Relaxed crystal structures

Y5Pb3 (P63/mcm), relaxed in revTPSS:
{"group": "P6_3/mcm", "cell": {"a": 9.003, "c": 6.581}, "sites": [["Y", "4d", "1/3", "2/3", 0], ["Y", "6g", 0.2383, 0, 0.25], ["Pb", "6g", 0.6046, 0, 0.25]]}
